Relaxed structures: F-43m InAs(110) on Pnma MoO3(100)

3 cells of InAs(110) on 6 of MoO3(100), with [1-1-2] along [001]; the film is strained by +4.9% and +4.7% in the plane and −3.0% along its normal. The learned potential PET-MAD placed the film on the substrate, for up to three pairs of terminations. DFT then relaxed up to 6 Å on each side of the interface, with the rest of the substrate held and the rest of the film rigid, and the same atoms of each slab alone.

The interface (33 As, 33 In, 36 Mo and 108 O atoms), relaxed in r2SCAN+rVV10:
210
Lattice="0 7.8029 0 -11.0606 0 0 0 0 56" pbc="T T F"
O -10.141 0.112 6.727
O -6.455 0.112 6.727
O -2.768 0.112 6.727
O -10.141 4.014 6.727
O -6.455 4.014 6.727
O -2.768 4.014 6.727
Mo -10.141 0.282 8.383
Mo -6.454 0.282 8.383
Mo -2.768 0.282 8.383
Mo -10.141 4.184 8.383
Mo -6.454 4.184 8.383
Mo -2.768 4.184 8.383
O -10.143 2.015 8.6
O -6.456 2.015 8.6
O -2.769 2.015 8.6
O -10.143 5.917 8.6
O -6.456 5.917 8.6
O -2.769 5.917 8.6
O -8.299 3.886 8.924
O -4.612 3.886 8.924
O -0.925 3.886 8.924
O -8.299 7.787 8.924
O -4.612 7.787 8.924
O -0.925 7.787 8.924
O -10.143 0.001 10.761
O -6.456 0.001 10.761
O -2.77 0.001 10.761
O -10.143 3.903 10.761
O -6.456 3.903 10.761
O -2.77 3.903 10.761
O -8.3 1.88 11.061
O -4.614 1.88 11.061
O -0.927 1.88 11.061
O -8.3 5.781 11.061
O -4.614 5.781 11.061
O -0.927 5.781 11.061
Mo -8.297 3.609 11.289
Mo -4.61 3.609 11.289
Mo -0.923 3.609 11.289
Mo -8.297 7.51 11.289
Mo -4.61 7.51 11.289
Mo -0.923 7.51 11.289
O -8.296 3.767 12.954
O -4.609 3.767 12.954
O -0.922 3.767 12.954
O -8.296 7.669 12.954
O -4.609 7.669 12.954
O -0.922 7.669 12.954
O -10.139 1.817 13.549
O -6.452 1.817 13.549
O -2.765 1.817 13.549
O -10.139 5.718 13.549
O -6.452 5.718 13.549
O -2.765 5.718 13.549
Mo -10.139 1.651 15.215
Mo -6.452 1.651 15.215
Mo -2.765 1.651 15.215
Mo -10.139 5.553 15.215
Mo -6.452 5.553 15.215
Mo -2.765 5.553 15.215
O -10.139 3.819 15.437
O -6.452 3.819 15.437
O -2.765 3.819 15.437
O -10.139 7.721 15.437
O -6.452 7.721 15.437
O -2.765 7.721 15.437
O -8.296 1.95 15.745
O -4.609 1.95 15.745
O -0.922 1.95 15.745
O -8.296 5.852 15.745
O -4.609 5.852 15.745
O -0.922 5.852 15.745
O -10.139 1.951 17.566
O -6.452 1.951 17.566
O -2.765 1.951 17.566
O -10.139 5.853 17.566
O -6.452 5.853 17.566
O -2.765 5.853 17.566
O -8.296 0.082 17.874
O -4.609 0.082 17.874
O -0.922 0.082 17.874
O -8.296 3.984 17.874
O -4.609 3.984 17.874
O -0.922 3.984 17.874
Mo -8.296 2.25 18.096
Mo -4.609 2.25 18.096
Mo -0.922 2.25 18.096
Mo -8.296 6.152 18.096
Mo -4.609 6.152 18.096
Mo -0.922 6.152 18.096
O -8.296 2.085 19.762
O -4.609 2.085 19.762
O -0.922 2.085 19.762
O -8.296 5.986 19.762
O -4.609 5.986 19.762
O -0.922 5.986 19.762
O -10.139 0.134 20.357
O -6.452 0.134 20.357
O -2.765 0.134 20.357
O -10.139 4.035 20.357
O -6.452 4.035 20.357
O -2.765 4.035 20.357
Mo -10.138 0.298 22.013
Mo -6.463 0.276 22.022
Mo -2.759 0.285 22.018
Mo -10.128 4.19 22.017
Mo -6.436 4.183 22.016
Mo -2.791 4.177 22.018
O -6.452 2.036 22.248
O -2.821 2.042 22.226
O -10.082 2.059 22.221
O -10.149 5.948 22.22
O -6.413 5.943 22.23
O -2.789 5.936 22.239
O -0.929 0.128 22.535
O -8.282 0.045 22.607
O -4.625 3.93 22.643
O -0.931 3.918 22.582
O -4.616 0.06 22.709
O -8.264 4.02 22.662
O -10.131 0.049 24.337
O -10.131 3.932 24.302
O -6.479 0 24.405
O -2.747 0.06 24.431
O -2.776 3.853 24.351
O -0.934 5.886 24.409
O -6.45 3.954 24.489
O -8.294 2.005 24.716
Mo -0.915 3.778 24.775
O -4.562 5.814 24.792
Mo -4.61 0.074 24.851
Mo -8.307 0.204 24.882
O -4.63 1.889 24.938
O -0.884 1.997 24.933
Mo -8.294 4.066 24.855
Mo -0.899 7.585 24.887
Mo -4.591 4.004 24.956
O -8.319 5.894 24.962
O -0.919 4.349 26.414
O -8.376 0.25 26.639
O -0.816 7.419 26.566
O -8.467 3.818 26.685
O -4.507 3.869 26.71
O -4.707 7.555 26.667
As -1.466 1.996 28.081
As -8.926 4.786 28.188
As -5.224 0.112 28.357
In -3.97 2.585 28.425
In -0.55 4.403 28.542
In -7.875 7.279 28.506
In -0.695 0.921 30.301
In -7.952 3.456 30.287
In -4.208 6.216 30.253
As -1.52 6.154 30.271
As -9.004 0.973 30.354
As -5.269 3.739 30.37
As -8.948 4.886 32.338
As -5.252 7.546 32.338
In -4.284 2.286 32.401
As -1.576 2.292 32.407
In -0.624 4.837 32.406
In -7.986 7.443 32.413
As -8.956 1.015 34.474
In -0.622 0.965 34.473
In -7.996 3.566 34.473
As -5.269 3.616 34.474
In -4.309 6.166 34.473
As -1.582 6.217 34.474
In -4.309 2.265 36.561
As -1.582 2.316 36.561
As -8.956 4.916 36.561
In -0.622 4.866 36.561
In -7.996 7.467 36.561
As -5.269 7.517 36.561
As -8.956 1.015 38.649
In -0.622 0.965 38.649
In -7.996 3.566 38.649
As -5.269 3.616 38.649
In -4.309 6.166 38.649
As -1.582 6.217 38.649
In -4.309 2.265 40.736
As -1.582 2.316 40.737
As -8.956 4.916 40.737
In -0.622 4.866 40.736
In -7.996 7.467 40.736
As -5.269 7.517 40.737
As -8.956 1.015 42.824
In -0.622 0.965 42.824
In -7.996 3.566 42.824
As -5.269 3.616 42.824
In -4.309 6.166 42.824
As -1.582 6.217 42.824
In -4.298 2.257 44.883
As -1.56 2.291 44.935
As -8.934 4.892 44.935
In -0.611 4.858 44.883
In -7.985 7.459 44.883
As -5.247 7.493 44.935
As -8.963 1.034 46.995
As -5.277 3.635 46.995
As -1.59 6.236 46.995
In -0.616 0.963 47.079
In -7.989 3.564 47.079
In -4.303 6.165 47.079
In -4.058 1.908 48.564
In -0.371 4.509 48.564
In -7.744 7.11 48.564
As -1.495 2.193 49.272
As -8.869 4.794 49.272
As -5.182 7.395 49.272

The strained slab of F-43m InAs(110) alone (33 As and 33 In atoms), relaxed in r2SCAN+rVV10:
66
Lattice="0 7.8029 0 -11.0606 0 0 0 0 34.56" pbc="T T F"
As -1.494 2.038 6.649
As -8.867 4.639 6.649
As -5.181 7.24 6.649
In -4.049 1.746 7.358
In -0.362 4.346 7.358
In -7.735 6.947 7.358
In -0.624 0.816 8.845
In -7.997 3.416 8.845
In -4.311 6.018 8.845
As -8.964 0.876 8.923
As -5.277 3.477 8.922
As -1.59 6.078 8.922
In -4.305 2.104 11.027
As -1.568 2.139 10.991
As -8.942 4.74 10.991
In -0.618 4.705 11.027
In -7.991 7.305 11.028
As -5.255 7.341 10.991
In -0.623 0.81 13.095
As -8.956 0.86 13.096
In -7.996 3.411 13.095
As -5.269 3.461 13.096
In -4.309 6.012 13.095
As -1.583 6.062 13.096
In -4.309 2.11 15.183
As -1.583 2.161 15.183
In -0.623 4.711 15.183
As -8.956 4.762 15.183
In -7.996 7.312 15.183
As -5.269 7.363 15.183
In -0.623 0.81 17.271
As -8.956 0.86 17.271
In -7.996 3.411 17.271
As -5.269 3.461 17.271
In -4.309 6.012 17.271
As -1.583 6.062 17.271
In -4.309 2.11 19.358
As -1.583 2.161 19.359
In -0.623 4.711 19.358
As -8.956 4.762 19.359
In -7.996 7.312 19.358
As -5.269 7.363 19.359
In -0.623 0.81 21.446
As -8.956 0.86 21.446
In -7.996 3.411 21.446
As -5.269 3.461 21.446
In -4.309 6.012 21.446
As -1.583 6.062 21.446
In -4.298 2.102 23.505
In -0.612 4.703 23.505
In -7.985 7.304 23.505
As -1.56 2.136 23.557
As -8.934 4.737 23.557
As -5.247 7.338 23.557
As -8.964 0.88 25.617
As -5.277 3.481 25.617
As -1.59 6.082 25.617
In -0.616 0.808 25.701
In -7.99 3.409 25.701
In -4.303 6.01 25.701
In -4.058 1.754 27.186
In -0.371 4.355 27.186
In -7.745 6.956 27.186
As -1.496 2.038 27.894
As -8.869 4.639 27.894
As -5.183 7.24 27.894
